Relaxed point defects in CsMg4Ga5Te12 (P1)

Each is one defect in a periodic cell, named by the atoms that it adds and removes. Nearby atoms may have rearranged, and its site needn't be the most stable one. Unless it was free, the lattice is the bulk crystal's, which may come from another functional.

Mg in place of one Te atom (Cs3Ga15Mg13Te35, charge -2), relaxed in r2SCAN:
66
Lattice="-5.7603 5.3319 8.4003 -6.6988 4.0658 -8.4278 -9.4683 -13.2933 8.4666" pbc="T T T"
Mg -4.786 1.677 -4.354
Ga -8.643 3.535 -3.704
Te -6.913 1.974 -2.502
Te -10.621 3.852 -1.956
Te -11.218 -3.422 -1.187
Te -5.916 -1.681 -0.656
Mg -5.669 3.571 -0.574
Mg -12.253 -5.919 -0.433
Cs -9.562 -0.002 0.047
Ga -9.534 5.25 0.123
Te -3.513 2.002 0.406
Te -13.174 1.83 0.546
Te -7.792 3.634 1.285
Te -14.267 -5.53 1.451
Mg -14.334 -0.552 1.535
Mg -4.66 -0.397 1.47
Te -8.606 -3.874 1.937
Te -11.54 5.516 1.858
Te -2.677 -1.992 2.612
Te -12.175 -1.914 2.658
Ga -12.451 3.15 2.652
Ga -9.524 -6.327 2.783
Te -13.671 -9.172 3.061
Te -6.775 0.044 3.195
Ga -6.788 5.113 3.243
Te -16.359 0.111 3.278
Ga -3.871 -4.269 3.398
Ga -13.265 -4.255 3.467
Te -17.159 -7.537 3.681
Te -10.472 1.753 3.719
Te -7.698 -7.88 3.836
Mg -7.588 -2.468 4.142
Mg -17.06 -2.384 4.323
Te -14.298 3.748 4.511
Te -4.814 3.7 4.457
Te -11.367 -5.727 4.596
Ga -11.462 -0.488 4.757
Ga -5.765 1.332 5.214
Ga -12.404 -8.252 5.266
Ga -15.333 1.372 5.281
Te -8.388 5.698 5.281
Te -5.539 -3.897 5.354
Te -14.9 -3.701 5.431
Mg -16.244 -6.095 5.947
Mg -9.559 3.21 5.946
Mg -6.777 -6.393 5.991
Te -19.195 -2.123 6.021
Te -9.716 -2.04 5.952
Te -13.408 -0.107 6.531
Mg -10.945 -9.884 6.692
Te -14.153 -7.329 7.147
Te -7.408 1.93 7.155
Te -18.41 -5.691 7.709
Te -8.807 -5.909 7.837
Mg -8.419 -0.543 7.89
Ga -9.611 -8.449 8.515
Cs -12.33 -4.112 8.538
Cs -21.798 -3.886 8.45
Ga -12.37 1.272 8.618
Te -15.952 -2.185 8.974
Te -10.54 -0.289 9.719
Mg -17.216 -4.479 9.972
Te -11.382 -7.717 10.491
Te -15.079 -6.028 10.908
Ga -12.355 -10.036 11.122
Ga -14.685 -4.847 13.409

Mg in place of one Te atom (Cs3Ga15Mg13Te35, charge -4), relaxed in r2SCAN:
66
Lattice="-5.7603 5.3319 8.4003 -6.6988 4.0658 -8.4278 -9.4683 -13.2933 8.4666" pbc="T T T"
Mg -4.673 1.578 -4.258
Ga -8.558 3.543 -3.569
Te -6.771 1.992 -2.413
Te -10.523 3.732 -1.773
Te -11.264 -3.687 -1.682
Mg -12.381 -5.939 -0.586
Te -5.783 -1.568 -0.61
Mg -5.471 3.444 -0.412
Cs -9.778 -0.144 -0.067
Cs -16.197 -9.129 0.209
Ga -9.366 5.1 0.312
Te -13.43 1.756 0.77
Te -3.413 2.073 0.818
Te -14.535 -5.398 1.187
Te -7.62 3.448 1.413
Mg -4.626 -0.302 1.629
Te -8.708 -3.469 1.717
Mg -14.895 -0.494 1.862
Te -11.455 5.49 1.918
Ga -9.513 -5.96 2.539
Te -2.585 -1.898 2.697
Te -12.51 -1.847 2.671
Ga -12.54 3.195 2.75
Te -13.322 -9.256 3.226
Ga -13.483 -4.276 3.287
Te -6.763 0.035 3.332
Ga -3.747 -4.191 3.446
Ga -6.655 4.897 3.444
Te -7.656 -7.407 3.468
Te -10.533 1.706 3.69
Te -17.027 -7.526 3.924
Mg -7.594 -2.487 4.09
Mg -17.573 -3.214 4.276
Te -11.411 -5.535 4.421
Ga -15.349 0.991 4.574
Te -14.326 3.776 4.59
Ga -11.541 -0.51 4.779
Te -4.771 3.553 4.775
Ga -12.119 -8.043 5.221
Te -15.093 -3.808 5.309
Te -5.507 -3.801 5.323
Te -8.357 5.52 5.345
Ga -5.724 1.194 5.405
Mg -6.728 -6.322 5.825
Te -9.717 -2.041 5.866
Mg -9.535 3.072 5.942
Te -10.206 -9.44 6.241
Mg -16.073 -6.234 6.2
Te -19.181 -2.717 6.413
Te -13.372 -0.026 6.582
Te -13.779 -7.419 7.288
Te -7.435 1.816 7.281
Te -8.649 -5.576 7.67
Te -18.209 -5.818 7.946
Mg -8.52 -0.614 7.929
Cs -12.481 -3.454 8.146
Ga -9.891 -7.853 8.483
Ga -12.355 1.403 8.579
Te -16.069 -2.086 8.942
Mg -12.163 -7.287 9.789
Te -10.557 -0.144 9.782
Mg -16.85 -4.517 10.08
Te -14.797 -6.286 11.038
Te -10.859 -5.113 11.063
Ga -12.126 -9.689 11.431
Ga -13.512 -4.64 13.173

Mg in place of one Te atom (Cs3Ga15Mg13Te35, charge +1, atomic moments summing to 0.6 μB), relaxed in r2SCAN:
66
Lattice="-5.7603 5.3319 8.4003 -6.6988 4.0658 -8.4278 -9.4683 -13.2933 8.4666" pbc="T T T"
Mg -4.88 1.486 -4.347
Ga -8.661 3.461 -3.727
Te -6.92 1.94 -2.491
Te -10.606 3.826 -1.967
Te -11.175 -3.377 -1.16
Te -5.958 -1.714 -0.685
Mg -5.644 3.51 -0.58
Mg -12.223 -5.838 -0.489
Cs -9.544 0.045 0.016
Ga -9.531 5.209 0.109
Cs -12.322 9.254 0.084
Te -3.458 1.936 0.322
Te -13.161 1.833 0.499
Te -7.756 3.624 1.266
Mg -4.665 -0.446 1.43
Te -14.247 -5.644 1.522
Mg -14.349 -0.409 1.609
Te -11.564 5.479 1.798
Te -8.615 -3.837 1.929
Te -2.671 -2.032 2.579
Te -12.247 -1.935 2.644
Ga -12.464 3.109 2.64
Ga -9.529 -6.225 2.752
Te -6.767 0.072 3.149
Ga -6.694 5.044 3.205
Te -16.443 0.156 3.29
Te -13.416 -9.302 3.359
Ga -3.871 -4.293 3.377
Ga -13.342 -4.167 3.565
Te -17.093 -7.621 3.68
Te -10.472 1.698 3.664
Te -7.732 -7.803 3.851
Mg -7.565 -2.422 4.124
Mg -17.224 -2.301 4.318
Te -4.72 3.646 4.417
Te -14.293 3.734 4.492
Te -11.348 -5.589 4.645
Ga -11.476 -0.505 4.747
Ga -5.75 1.288 5.191
Te -8.396 5.518 5.202
Te -5.512 -3.839 5.343
Ga -15.314 1.377 5.285
Ga -12.396 -7.912 5.429
Te -15.086 -3.703 5.429
Mg -11.427 -10.401 5.842
Te -9.709 -2.037 5.923
Mg -6.64 -6.332 5.952
Mg -16.252 -6.178 5.958
Mg -9.621 3.021 5.981
Te -19.374 -2.015 6.064
Te -13.432 -0.148 6.508
Te -7.376 1.911 7.137
Te -14.109 -7.291 7.308
Te -8.787 -5.825 7.804
Te -18.361 -5.712 7.753
Mg -8.429 -0.541 7.88
Cs -12.375 -3.838 8.507
Ga -12.388 1.244 8.592
Te -16.016 -2.147 9.004
Ga -9.159 -7.861 9.258
Te -10.564 -0.305 9.706
Mg -17.132 -4.512 9.963
Te -11.457 -7.741 10.396
Te -15.015 -6.002 11.018
Ga -12.304 -10.196 11.068
Ga -14.673 -4.638 13.416

Mg in place of one Te atom (Cs3Ga15Mg13Te35, charge +3, atomic moments summing to 0.6 μB), relaxed in r2SCAN:
66
Lattice="-5.7603 5.3319 8.4003 -6.6988 4.0658 -8.4278 -9.4683 -13.2933 8.4666" pbc="T T T"
Ga -8.582 3.464 -3.683
Te -6.73 2.006 -2.407
Te -10.535 3.795 -1.927
Te -11.117 -3.35 -1.157
Te -5.919 -1.707 -0.675
Mg -12.18 -5.772 -0.495
Mg -5.804 3.493 -0.181
Cs -9.49 0.052 0.007
Ga -9.562 5.24 0.134
Cs -12.36 9.204 0.131
Te -13.177 1.773 0.427
Te -3.565 1.913 0.516
Mg -4.677 -0.544 1.523
Te -7.887 3.715 1.523
Te -14.14 -5.623 1.569
Mg -14.388 -0.419 1.565
Te -11.698 5.424 1.686
Te -8.574 -3.776 1.884
Ga -9.554 -6.124 2.616
Te -2.605 -2.044 2.649
Te -12.199 -1.826 2.58
Ga -12.502 3.024 2.579
Te -6.769 0.08 3.19
Te -16.417 0.069 3.349
Te -13.322 -9.6 3.35
Ga -3.843 -4.309 3.387
Ga -6.696 5.096 3.443
Ga -13.153 -4.04 3.537
Te -10.466 1.722 3.645
Te -17.036 -7.614 3.726
Te -7.54 -7.549 3.689
Mg -10.719 6.474 3.965
Mg -7.552 -2.424 4.137
Mg -17.017 -2.42 4.403
Ga -13.559 -7.186 4.457
Te -14.261 3.708 4.47
Te -11.297 -5.637 4.57
Te -4.707 3.661 4.555
Ga -11.439 -0.475 4.735
Ga -5.729 1.251 5.236
Te -5.466 -3.799 5.348
Ga -15.265 1.366 5.291
Te -8.421 5.633 5.384
Te -14.9 -3.837 5.487
Te -9.727 -2.079 5.889
Mg -6.57 -6.26 6.022
Te -19.339 -2.025 6.045
Mg -9.605 3.06 5.955
Mg -13.192 -10.229 6.115
Mg -16.082 -6.324 6.069
Te -13.386 -0.15 6.498
Te -7.404 1.88 7.116
Te -13.797 -7.649 7.204
Te -18.24 -5.735 7.74
Te -8.802 -5.904 7.777
Mg -8.44 -0.579 7.843
Cs -12.228 -3.838 8.427
Ga -12.336 1.248 8.57
Te -15.971 -2.136 8.915
Ga -9.109 -7.888 9.31
Te -10.526 -0.3 9.704
Mg -17.057 -4.457 9.909
Te -11.387 -7.753 10.489
Te -14.969 -6.052 10.88
Ga -12.282 -10.167 11.198
Ga -13.793 -4.655 12.714

Mg in place of one Te atom (Cs3Ga15Mg13Te35, charge -1, atomic moments summing to 0.6 μB), relaxed in r2SCAN:
66
Lattice="-5.7603 5.3319 8.4003 -6.6988 4.0658 -8.4278 -9.4683 -13.2933 8.4666" pbc="T T T"
Mg -4.778 1.639 -4.335
Ga -8.649 3.506 -3.703
Te -6.902 1.968 -2.492
Te -10.622 3.839 -1.95
Te -11.228 -3.395 -1.185
Te -5.913 -1.677 -0.674
Mg -5.642 3.538 -0.563
Mg -12.32 -5.855 -0.434
Cs -12.302 9.254 0.019
Cs -9.568 0.02 0.053
Ga -9.528 5.237 0.115
Te -3.497 1.966 0.438
Te -13.206 1.798 0.554
Te -7.748 3.676 1.303
Te -14.292 -5.575 1.509
Mg -4.664 -0.448 1.482
Mg -14.39 -0.577 1.556
Te -8.604 -3.783 1.898
Te -11.521 5.498 1.862
Te -2.678 -2.032 2.624
Ga -9.536 -6.196 2.691
Te -12.217 -1.929 2.673
Ga -12.468 3.121 2.652
Te -13.596 -9.219 3.052
Te -6.773 0.068 3.189
Te -16.409 0.068 3.324
Ga -6.751 5.144 3.272
Ga -3.887 -4.299 3.403
Ga -13.338 -4.228 3.498
Te -17.129 -7.592 3.674
Te -10.467 1.754 3.713
Te -7.704 -7.752 3.766
Mg -7.58 -2.44 4.145
Mg -17.202 -2.393 4.407
Te -14.31 3.727 4.51
Te -4.791 3.7 4.476
Te -11.343 -5.686 4.572
Ga -11.464 -0.486 4.756
Ga -12.222 -8.225 5.084
Ga -5.766 1.33 5.22
Ga -15.343 1.359 5.29
Te -8.339 5.731 5.318
Te -5.539 -3.87 5.361
Te -14.984 -3.74 5.476
Mg -16.083 -6.25 5.94
Te -9.722 -2.049 5.94
Mg -9.549 3.212 5.949
Mg -6.771 -6.349 6.002
Te -19.452 -1.965 6.036
Te -13.411 -0.119 6.524
Mg -11.059 -9.936 6.833
Te -13.896 -7.45 7.129
Te -7.418 1.907 7.155
Te -18.289 -5.749 7.642
Te -8.826 -5.978 7.848
Mg -8.437 -0.565 7.897
Cs -12.302 -4.051 8.516
Ga -9.598 -8.497 8.561
Ga -12.367 1.276 8.588
Te -15.987 -2.121 8.925
Te -10.568 -0.298 9.717
Mg -17.186 -4.463 9.872
Te -11.383 -7.737 10.518
Te -15.075 -5.957 10.93
Ga -12.326 -10.06 11.154
Ga -14.779 -4.556 13.278

Mg in place of one Te atom (Cs3Ga15Mg13Te35, charge -3, atomic moments summing to 0.6 μB), relaxed in r2SCAN:
66
Lattice="-5.7603 5.3319 8.4003 -6.6988 4.0658 -8.4278 -9.4683 -13.2933 8.4666" pbc="T T T"
Mg -4.71 1.566 -4.237
Ga -8.573 3.545 -3.574
Te -6.804 1.987 -2.398
Te -10.56 3.762 -1.801
Te -11.128 -3.641 -1.616
Te -5.8 -1.601 -0.596
Mg -12.292 -5.851 -0.519
Mg -5.477 3.421 -0.41
Cs -9.721 -0.197 -0.025
Cs -16.15 -9.194 0.211
Ga -9.465 5.179 0.245
Te -13.396 1.751 0.735
Te -3.414 2.067 0.822
Te -14.473 -5.415 1.231
Te -7.662 3.588 1.358
Mg -4.634 -0.313 1.622
Te -8.643 -3.578 1.795
Mg -14.847 -0.489 1.839
Te -11.489 5.532 1.907
Ga -9.451 -6.085 2.621
Te -2.593 -1.896 2.692
Te -12.48 -1.848 2.675
Ga -12.523 3.191 2.718
Te -13.364 -9.252 3.261
Ga -13.468 -4.246 3.335
Te -6.783 0.067 3.296
Ga -3.722 -4.206 3.433
Ga -6.711 4.916 3.46
Te -10.502 1.727 3.661
Te -17.035 -7.522 3.916
Mg -7.54 -2.467 4.102
Mg -17.588 -3.187 4.267
Te -11.384 -5.561 4.463
Ga -15.294 1.006 4.578
Te -14.28 3.783 4.569
Ga -11.503 -0.486 4.761
Te -4.792 3.594 4.755
Ga -12.156 -8.016 5.225
Te -15.126 -3.793 5.345
Te -5.471 -3.821 5.318
Ga -5.766 1.227 5.381
Te -8.386 5.526 5.369
Te -9.686 -2.034 5.84
Mg -6.614 -6.354 5.877
Mg -9.563 3.064 5.946
Mg -16.048 -6.25 6.186
Te -19.354 -2.321 6.216
Te -10.328 -9.517 6.342
Te -13.333 -0.039 6.565
Te -13.767 -7.434 7.323
Te -7.457 1.822 7.277
Te -8.595 -5.606 7.634
Te -18.212 -5.759 7.876
Mg -8.513 -0.629 7.926
Cs -12.424 -3.492 8.087
Ga -9.777 -7.838 8.555
Ga -12.334 1.357 8.593
Te -16.031 -2.14 8.947
Mg -12.096 -7.319 9.774
Te -10.548 -0.199 9.799
Mg -16.954 -4.508 10.041
Te -14.866 -6.237 11.004
Te -10.803 -5.142 10.992
Ga -12.133 -9.691 11.431
Te -13.33 -2.348 11.988
Ga -14.043 -4.673 13.127

Mg in place of one Cs atom (Cs2Ga15Mg13Te36, charge +1), loosely relaxed in r2SCAN:
66
Lattice="-5.7603 5.3319 8.4003 -6.6988 4.0658 -8.4278 -9.4683 -13.2933 8.4666" pbc="T T T"
Mg -4.875 1.576 -4.376
Ga -8.642 3.436 -3.705
Te -6.896 1.892 -2.481
Te -10.56 3.803 -1.915
Te -11.167 -3.433 -1.167
Te -5.929 -1.787 -0.655
Mg -5.675 3.479 -0.59
Mg -12.217 -5.886 -0.487
Cs -9.507 -0.006 0.032
Ga -9.526 5.229 0.158
Te -13.107 1.808 0.529
Te -3.796 1.787 0.716
Te -7.708 3.659 1.304
Te -14.302 -5.675 1.406
Mg -4.768 -0.733 1.629
Mg -14.278 -0.463 1.603
Te -11.559 5.465 1.829
Te -8.576 -3.845 1.922
Te -2.605 -2.113 2.617
Te -12.2 -2.011 2.637
Ga -9.512 -6.225 2.686
Ga -12.411 3.084 2.671
Te -13.471 -9.225 3.281
Te -6.822 0.027 3.279
Te -16.375 0.087 3.287
Ga -6.61 4.998 3.285
Ga -13.362 -4.25 3.43
Ga -3.826 -4.341 3.422
Te -17.03 -7.67 3.702
Te -7.513 -7.656 3.697
Te -10.462 1.6 3.686
Mg -7.572 -2.495 4.196
Mg -17.095 -2.411 4.244
Te -14.258 3.668 4.526
Te -11.329 -5.62 4.567
Te -4.7 3.65 4.575
Ga -11.464 -0.6 4.762
Te -8.542 5.337 5.098
Ga -12.44 -7.942 5.251
Ga -15.287 1.317 5.294
Ga -5.747 1.255 5.297
Te -15.001 -3.806 5.399
Te -5.461 -3.849 5.382
Mg -16.19 -6.258 6.014
Mg -6.623 -6.3 6.006
Te -19.29 -2.1 5.993
Te -9.707 -2.108 5.981
Mg -9.601 2.851 6.025
Te -10.354 -9.31 6.491
Te -13.41 -0.212 6.527
Mg -11.468 -11.691 7.179
Te -7.341 1.896 7.248
Te -13.973 -7.411 7.273
Te -8.743 -5.767 7.813
Te -18.329 -5.722 7.756
Mg -8.382 -0.585 7.903
Cs -12.312 -3.898 8.457
Ga -12.344 1.169 8.606
Ga -9.318 -8.081 8.8
Te -15.969 -2.188 8.96
Te -10.51 -0.353 9.738
Mg -17.177 -4.478 9.957
Te -11.416 -7.833 10.382
Te -15.054 -5.978 11.028
Ga -12.252 -10.19 11.262
Ga -14.163 -4.591 13.104

Ga in place of one Te atom (Cs3Ga16Mg12Te35, charge +1), relaxed in r2SCAN:
66
Lattice="-5.7603 5.3319 8.4003 -6.6988 4.0658 -8.4278 -9.4683 -13.2933 8.4666" pbc="T T T"
Mg -4.724 1.524 -4.208
Ga -8.664 3.269 -3.598
Te -6.834 1.861 -2.372
Te -10.596 3.775 -1.85
Te -11.218 -3.422 -1.227
Te -5.939 -1.765 -0.671
Mg -12.237 -5.891 -0.538
Mg -5.537 3.466 -0.487
Cs -9.507 0.052 0.04
Cs -12.463 9.302 0.067
Ga -9.516 5.198 0.197
Te -13.145 1.878 0.519
Te -3.569 1.801 0.582
Te -14.387 -5.629 1.149
Te -7.679 3.674 1.326
Mg -14.32 -0.422 1.493
Mg -4.765 -0.52 1.564
Te -8.639 -3.797 1.879
Te -11.503 5.536 1.911
Ga -9.571 -6.17 2.621
Te -2.692 -2.083 2.63
Te -12.279 -1.957 2.587
Ga -12.442 3.159 2.653
Ga -13.375 -4.285 3.151
Te -16.369 0.357 3.175
Te -13.46 -9.254 3.296
Te -6.841 0.046 3.275
Ga -3.881 -4.314 3.373
Ga -6.748 5.003 3.411
Te -7.635 -7.636 3.682
Te -10.484 1.683 3.659
Te -17.14 -7.858 3.805
Mg -7.6 -2.467 4.158
Te -11.455 -5.586 4.486
Te -15.693 -4.073 4.513
Te -14.26 3.807 4.522
Te -4.744 3.606 4.587
Mg -17.004 -1.703 4.722
Ga -11.48 -0.523 4.714
Ga -12.417 -7.974 5.283
Te -5.493 -3.823 5.349
Ga -5.771 1.24 5.316
Ga -15.255 1.479 5.268
Te -8.368 5.514 5.38
Mg -6.671 -6.259 5.937
Te -9.778 -2.088 5.917
Te -19.382 -2.047 5.932
Mg -9.559 3.049 5.956
Mg -16.312 -6.449 6.051
Te -13.463 -0.165 6.448
Te -10.544 -9.433 6.564
Te -7.418 1.847 7.24
Te -13.972 -7.306 7.283
Te -8.793 -5.621 7.669
Te -18.338 -5.722 7.801
Mg -8.478 -0.599 7.883
Cs -12.367 -3.828 8.423
Ga -9.524 -7.907 8.595
Ga -12.389 1.225 8.58
Te -16.021 -2.209 8.912
Te -10.605 -0.344 9.714
Mg -17.128 -4.535 10.016
Ga -10.684 -8.545 10.701
Te -15.008 -6.035 11.075
Ga -12.336 -10.31 11.264
Ga -14.403 -4.5 13.161

Ga in place of one Te atom (Cs3Ga16Mg12Te35, charge +3), relaxed in r2SCAN:
66
Lattice="-5.7603 5.3319 8.4003 -6.6988 4.0658 -8.4278 -9.4683 -13.2933 8.4666" pbc="T T T"
Mg -4.888 1.473 -4.201
Ga -8.737 3.348 -3.637
Te -6.999 1.869 -2.415
Te -10.723 3.833 -1.93
Te -11.237 -3.395 -1.124
Te -6.025 -1.733 -0.624
Mg -5.616 3.447 -0.62
Mg -12.228 -5.87 -0.521
Cs -9.571 -0.012 0.074
Cs -0.139 0.01 0.075
Ga -9.82 4.689 0.358
Te -13.205 1.848 0.547
Te -3.677 1.812 0.535
Te -7.658 3.744 1.331
Te -14.318 -5.53 1.403
Mg -4.847 -0.518 1.583
Mg -14.398 -0.431 1.603
Te -8.631 -3.778 1.94
Te -11.677 5.532 1.91
Te -2.752 -2.049 2.648
Te -12.201 -1.841 2.641
Ga -9.464 -6.157 2.698
Ga -12.596 3.062 2.735
Te -16.45 0.094 3.336
Te -6.93 0.067 3.276
Te -13.517 -9.227 3.401
Ga -3.944 -4.325 3.447
Ga -13.283 -4.06 3.389
Ga -6.856 5.107 3.48
Te -7.554 -7.668 3.743
Te -10.524 1.744 3.697
Te -17.396 -7.54 3.939
Mg -14.762 -6.676 4.09
Mg -7.641 -2.452 4.229
Mg -17.214 -2.42 4.182
Te -11.349 -5.616 4.564
Te -14.378 3.716 4.582
Te -4.831 3.693 4.573
Ga -11.475 -0.466 4.811
Te -15.133 -3.963 5.272
Ga -15.364 1.337 5.339
Ga -5.955 1.358 5.271
Ga -12.254 -8.007 5.44
Te -5.532 -3.791 5.43
Te -8.506 5.574 5.399
Mg -6.687 -6.258 6.038
Te -19.327 -2.115 6.041
Te -9.793 -2.068 5.989
Mg -9.679 3.09 6.006
Ga -16.817 -6.076 6.486
Te -13.463 -0.175 6.529
Te -10.47 -9.561 6.626
Te -14.218 -7.332 7.052
Te -7.497 1.922 7.26
Te -8.831 -5.755 7.806
Mg -8.51 -0.567 7.943
Cs -12.357 -3.909 8.457
Ga -12.407 1.221 8.613
Ga -9.517 -8.073 8.688
Te -15.944 -2.118 8.929
Te -10.626 -0.335 9.778
Te -11.57 -7.781 10.313
Mg -16.95 -4.099 10.422
Ga -12.541 -10.119 11.095
Te -15.101 -5.981 11.102
Ga -14.269 -4.551 13.224

Ga in place of one Te atom (Cs3Ga16Mg12Te35, charge -1), relaxed in r2SCAN:
66
Lattice="-5.7603 5.3319 8.4003 -6.6988 4.0658 -8.4278 -9.4683 -13.2933 8.4666" pbc="T T T"
Mg -4.755 1.602 -4.277
Ga -8.644 3.487 -3.695
Te -6.918 1.932 -2.484
Te -10.605 3.844 -1.935
Te -11.219 -3.416 -1.199
Te -5.93 -1.715 -0.667
Mg -5.623 3.472 -0.55
Mg -12.268 -5.887 -0.485
Cs -9.541 0.025 0.034
Cs -16.073 -9.2 0.096
Ga -9.541 5.236 0.152
Te -13.168 1.85 0.526
Te -3.55 1.873 0.462
Te -7.753 3.659 1.295
Te -14.337 -5.571 1.381
Mg -14.347 -0.479 1.537
Mg -4.723 -0.454 1.512
Te -8.612 -3.833 1.91
Te -11.533 5.526 1.886
Te -2.692 -2.023 2.619
Te -12.229 -1.929 2.623
Ga -9.543 -6.244 2.711
Ga -12.454 3.147 2.652
Te -13.548 -9.196 3.25
Te -6.821 0.042 3.231
Te -16.404 0.106 3.265
Ga -6.781 5.063 3.319
Ga -3.876 -4.294 3.391
Ga -13.36 -4.228 3.404
Te -7.644 -7.753 3.746
Te -17.142 -7.579 3.713
Te -10.487 1.716 3.694
Mg -7.601 -2.471 4.157
Mg -17.112 -2.413 4.225
Te -11.395 -5.62 4.53
Te -14.306 3.723 4.506
Te -4.78 3.661 4.49
Ga -11.483 -0.514 4.736
Ga -5.777 1.302 5.247
Ga -12.362 -8.077 5.326
Ga -15.335 1.354 5.266
Te -8.373 5.611 5.321
Te -5.52 -3.857 5.359
Te -14.986 -3.743 5.387
Te -9.747 -2.062 5.945
Mg -9.563 3.144 5.942
Mg -6.729 -6.329 5.973
Mg -16.23 -6.175 5.982
Te -19.261 -2.089 5.964
Ga -10.381 -9.1 6.375
Te -13.432 -0.142 6.508
Te -14.091 -7.386 7.201
Te -7.408 1.91 7.188
Te -8.806 -5.82 7.795
Te -18.363 -5.697 7.775
Mg -8.444 -0.555 7.881
Cs -12.351 -4.023 8.473
Ga -9.558 -8.288 8.557
Ga -12.376 1.249 8.588
Te -15.999 -2.178 8.956
Te -10.564 -0.313 9.717
Mg -17.188 -4.474 10.021
Te -11.429 -7.798 10.395
Te -15.064 -6.026 10.981
Ga -12.379 -10.155 11.114
Ga -14.494 -4.726 13.258

Ga in place of one Te atom (Cs3Ga16Mg12Te35, charge -3), relaxed in r2SCAN:
66
Lattice="-5.7603 5.3319 8.4003 -6.6988 4.0658 -8.4278 -9.4683 -13.2933 8.4666" pbc="T T T"
Mg -4.744 1.661 -4.312
Ga -8.631 3.533 -3.699
Te -6.92 1.952 -2.5
Te -10.609 3.866 -1.945
Te -11.219 -3.424 -1.215
Te -5.931 -1.709 -0.645
Mg -5.618 3.499 -0.553
Mg -12.243 -5.937 -0.491
Cs -16.065 -9.005 0.038
Cs -9.551 -0.006 0.046
Ga -9.523 5.272 0.131
Te -13.152 1.875 0.54
Te -3.678 1.813 0.567
Te -14.303 -5.484 1.31
Te -7.774 3.656 1.272
Mg -14.292 -0.501 1.513
Mg -4.803 -0.482 1.597
Te -8.616 -3.817 1.911
Te -11.528 5.564 1.865
Te -2.697 -1.992 2.624
Te -12.181 -1.93 2.63
Ga -12.434 3.188 2.649
Ga -9.509 -6.27 2.743
Te -13.55 -9.168 3.212
Te -16.345 0.089 3.246
Te -6.897 0.019 3.296
Ga -6.805 5.106 3.282
Ga -13.283 -4.304 3.384
Ga -3.862 -4.262 3.401
Te -7.577 -7.737 3.693
Te -17.137 -7.543 3.702
Te -10.489 1.721 3.705
Mg -7.639 -2.513 4.201
Mg -17.104 -2.444 4.203
Te -11.35 -5.7 4.544
Te -14.3 3.733 4.506
Te -4.806 3.7 4.479
Ga -11.481 -0.515 4.736
Ga -5.775 1.341 5.242
Te -14.933 -3.744 5.35
Ga -15.334 1.353 5.26
Te -8.447 5.546 5.28
Ga -12.147 -8.319 5.408
Te -5.512 -3.862 5.366
Mg -6.748 -6.348 5.946
Te -19.211 -2.062 5.927
Mg -9.584 3.122 5.949
Mg -16.168 -6.166 5.982
Te -9.775 -2.062 5.99
Te -13.425 -0.131 6.515
Ga -10.745 -9.957 6.692
Te -14.059 -7.414 7.162
Te -7.406 1.924 7.198
Te -18.356 -5.677 7.722
Te -8.757 -5.713 7.752
Mg -8.435 -0.543 7.892
Ga -9.595 -8.316 8.251
Cs -12.375 -4.153 8.515
Ga -12.387 1.26 8.604
Te -15.954 -2.181 8.961
Te -10.55 -0.286 9.727
Mg -17.194 -4.478 10.007
Te -11.384 -7.802 10.363
Te -15.086 -5.999 11.007
Ga -12.378 -10.099 11.108
Ga -14.643 -4.594 13.427

Ga in place of one Te atom (Cs3Ga16Mg12Te35, charge +2, atomic moments summing to 0.6 μB), relaxed in r2SCAN:
66
Lattice="-5.7603 5.3319 8.4003 -6.6988 4.0658 -8.4278 -9.4683 -13.2933 8.4666" pbc="T T T"
Mg -4.732 1.521 -4.235
Ga -8.692 3.253 -3.601
Te -6.833 1.887 -2.387
Te -10.601 3.787 -1.854
Te -11.226 -3.4 -1.212
Te -5.946 -1.751 -0.69
Mg -12.243 -5.865 -0.531
Mg -5.564 3.493 -0.49
Cs -9.51 0.063 0.036
Cs -12.461 9.265 0.056
Ga -9.526 5.204 0.203
Te -3.565 1.801 0.536
Te -13.156 1.871 0.512
Te -14.4 -5.669 1.223
Te -7.691 3.673 1.327
Mg -14.332 -0.412 1.527
Mg -4.774 -0.544 1.554
Te -8.638 -3.784 1.878
Te -11.523 5.531 1.897
Ga -9.566 -6.156 2.62
Te -2.695 -2.085 2.622
Te -12.278 -1.949 2.59
Ga -12.45 3.151 2.651
Ga -13.353 -4.256 3.204
Te -16.382 0.374 3.194
Te -13.474 -9.242 3.293
Te -6.835 0.072 3.26
Ga -3.896 -4.316 3.382
Ga -6.752 5.026 3.384
Te -7.634 -7.616 3.7
Te -10.492 1.675 3.65
Te -17.127 -7.844 3.804
Mg -7.602 -2.445 4.154
Te -11.438 -5.582 4.503
Te -14.26 3.83 4.522
Te -15.663 -4.072 4.565
Te -4.726 3.634 4.562
Ga -11.485 -0.519 4.727
Mg -16.954 -1.671 4.785
Ga -12.428 -7.961 5.275
Ga -5.766 1.242 5.307
Ga -15.255 1.509 5.274
Te -5.505 -3.807 5.36
Te -8.369 5.519 5.357
Te -9.777 -2.086 5.921
Te -19.365 -2.039 5.946
Mg -9.567 3.052 5.936
Mg -6.685 -6.24 5.961
Mg -16.311 -6.447 6.09
Te -10.556 -9.494 6.518
Te -13.476 -0.15 6.451
Te -7.411 1.868 7.221
Te -13.959 -7.3 7.293
Te -8.854 -5.664 7.729
Te -18.349 -5.718 7.806
Mg -8.471 -0.584 7.874
Cs -12.388 -3.79 8.437
Ga -9.431 -8.046 8.453
Ga -12.391 1.237 8.578
Te -16.041 -2.191 8.917
Te -10.599 -0.326 9.706
Mg -17.136 -4.523 10.017
Ga -10.534 -8.696 10.733
Te -15.002 -6.028 11.041
Ga -12.409 -10.457 11.266
Ga -14.364 -4.518 13.124
